Relaxed structures: F-43m ZnTe(110) on I-42d CuAlS2(110)

3 cells of ZnTe(110) on 2 of CuAlS2(110), with [1-1-2] along [1-10]; the film is strained by +0.1% and −0.9% in the plane and +0.3% along its normal. The learned potential PET-MAD placed the film on the substrate, for up to three pairs of terminations. DFT then relaxed up to 6 Å on each side of the interface, with the rest of the substrate held and the rest of the film rigid, and the same atoms of each slab alone.

The interface (20 Al, 20 Cu, 40 S, 27 Te and 27 Zn atoms), relaxed in r2SCAN+rVV10:
134
Lattice="4.3384 6.0726 0 -8.5 6.0726 0 0 0 50.4" pbc="T T F"
S -7.418 5.329 6.691
S -0.998 5.329 6.691
S -3.199 2.352 7.064
S -5.279 8.424 7.064
Al -1.331 3.421 7.612
Cu -5.635 6.247 7.601
Cu 0.784 6.247 7.601
Al -3.411 9.493 7.612
Cu -1.886 5.835 8.711
Cu -3.966 11.908 8.711
S 0.036 2.184 8.872
Al 2.129 3.019 8.893
S -2.045 8.257 8.872
Al 0.048 9.092 8.893
S -4.165 5.283 8.964
S 2.254 5.283 8.964
Cu -1.04 3.022 10.718
Cu -3.121 9.095 10.718
S -7.402 5.323 10.788
S -0.983 5.323 10.788
Al -5.267 6.083 10.759
Al 1.153 6.083 10.759
S -5.289 8.342 10.758
S 1.13 8.342 10.758
Al 0 0 12.631
Cu -4.25 3.036 12.631
Cu 2.169 3.036 12.631
S -4.214 5.333 12.606
S 2.205 5.333 12.606
Al -2.081 6.073 12.631
S 0.008 2.257 12.656
S -2.073 8.33 12.656
S -3.173 2.297 14.521
Al -1.04 3.036 14.497
S -1.033 5.293 14.472
Cu -5.29 6.073 14.497
Cu 1.129 6.073 14.497
S -5.254 8.37 14.521
Al -3.121 9.109 14.497
S -3.114 11.366 14.472
S 0.036 2.297 16.338
S -2.045 8.37 16.338
Cu 0 0 16.363
Al -4.25 3.036 16.363
Al 2.169 3.036 16.363
S -4.242 5.293 16.387
S 2.177 5.293 16.387
Cu -2.081 6.073 16.363
Cu -1.04 3.036 18.228
Al -5.29 6.073 18.228
Al 1.129 6.073 18.228
S -5.283 8.33 18.204
S 1.136 8.33 18.204
Cu -3.121 9.109 18.228
S -7.423 5.333 18.253
S -1.004 5.333 18.253
S 0.076 2.249 20.027
S -4.214 5.346 20.112
S 2.225 5.324 20.107
Al -8.48 6.069 20.097
Al -2.079 6.117 20.076
S -2.118 8.363 20.082
Cu 0.042 9.117 20.072
Cu -6.254 9.086 20.189
Al -1.097 3.085 21.743
S -0.929 5.327 21.858
S 1.158 8.332 21.92
S -7.407 5.312 21.953
Al -3.136 9.118 21.963
Cu -5.151 6.013 22.148
S -5.271 8.319 22.149
Cu 1.344 6.025 22.18
Cu -2.431 6.123 23.311
Cu 3.864 6.193 23.33
S -0.233 2.368 23.624
S -1.918 8.307 23.614
Al -4.183 3.01 23.8
Al 1.924 2.899 23.927
S -4.254 5.214 24.133
S 2.135 5.123 24.199
Zn 3.327 6.295 25.997
Te 1.212 7.985 26.11
Te -7.025 7.539 26.236
Zn -4.859 6.014 26.304
Te -3.141 7.908 26.55
Zn -0.939 6.709 26.825
Zn 1.405 3.135 28.33
Te 3.38 4.866 28.316
Zn -3.024 3.256 28.419
Te -0.793 4.656 28.389
Te -5.184 4.669 28.511
Zn -3.062 9.321 28.649
Zn -0.802 6.204 30.559
Zn -5.116 6.252 30.594
Zn 3.439 6.256 30.566
Te -7.239 7.79 30.56
Te 1.314 7.781 30.562
Te -2.959 7.727 30.689
Zn -3 3.212 32.744
Zn 1.28 3.212 32.744
Te -5.134 4.74 32.743
Te -0.854 4.74 32.743
Zn -2.941 9.285 32.744
Te -5.075 10.812 32.743
Zn -5.11 6.249 34.902
Zn -0.831 6.249 34.902
Zn 3.449 6.249 34.902
Te -7.244 7.776 34.901
Te -2.965 7.776 34.901
Te 1.315 7.776 34.901
Zn -3 3.212 37.06
Zn 1.28 3.212 37.06
Te -5.134 4.74 37.06
Te -0.854 4.74 37.06
Zn -2.941 9.285 37.06
Te -5.075 10.812 37.06
Zn -5.112 6.258 39.188
Zn -0.833 6.258 39.188
Zn 3.446 6.258 39.188
Te -7.247 7.792 39.231
Te -2.968 7.792 39.231
Te 1.312 7.792 39.231
Te -5.14 4.73 41.338
Te -0.861 4.73 41.338
Te -5.081 10.802 41.338
Zn -3.007 3.19 41.451
Zn 1.273 3.19 41.451
Zn -2.948 9.263 41.451
Zn -0.887 0.641 42.982
Zn -5.107 6.713 42.982
Zn -0.828 6.713 42.982
Te 1.254 1.864 43.718
Te -2.967 7.937 43.718
Te 1.313 7.937 43.718

The strained slab of F-43m ZnTe(110) alone (27 Te and 27 Zn atoms), relaxed in r2SCAN+rVV10:
54
Lattice="4.3384 6.0726 0 -8.5 6.0726 0 0 0 30.72" pbc="T T F"
Te 1.255 1.865 6.546
Te -2.968 7.936 6.545
Te 1.313 7.934 6.543
Zn -0.888 0.647 7.281
Zn -5.11 6.717 7.281
Zn -0.83 6.717 7.28
Zn -2.999 3.191 8.811
Zn 1.28 3.194 8.811
Zn -2.941 9.265 8.812
Te -5.136 4.731 8.925
Te -0.857 4.732 8.925
Te -5.076 10.804 8.924
Te -7.243 7.794 11.028
Te -2.965 7.792 11.028
Te 1.316 7.791 11.027
Zn -5.11 6.261 11.074
Zn -0.829 6.261 11.075
Zn 3.453 6.26 11.073
Zn -2.998 3.208 13.202
Zn 1.282 3.208 13.202
Te -5.131 4.736 13.202
Te -0.852 4.736 13.202
Zn -2.939 9.281 13.202
Te -5.072 10.808 13.202
Zn -5.108 6.245 15.361
Zn -0.828 6.245 15.361
Zn 3.451 6.245 15.361
Te -7.242 7.772 15.36
Te -2.962 7.772 15.36
Te 1.317 7.772 15.36
Zn -2.998 3.208 17.519
Zn 1.282 3.208 17.519
Te -5.131 4.736 17.518
Te -0.852 4.736 17.518
Zn -2.939 9.281 17.519
Te -5.072 10.808 17.518
Zn -5.11 6.255 19.647
Zn -0.831 6.255 19.647
Zn 3.449 6.255 19.647
Te -7.245 7.788 19.69
Te -2.965 7.788 19.69
Te 1.314 7.788 19.69
Te -5.138 4.726 21.797
Te -0.858 4.726 21.797
Te -5.079 10.798 21.797
Zn -3.004 3.186 21.91
Zn 1.275 3.186 21.91
Zn -2.945 9.259 21.91
Zn -0.884 0.637 23.441
Zn -5.105 6.71 23.441
Zn -0.826 6.71 23.441
Te 1.256 1.86 24.177
Te -2.964 7.933 24.177
Te 1.315 7.933 24.177
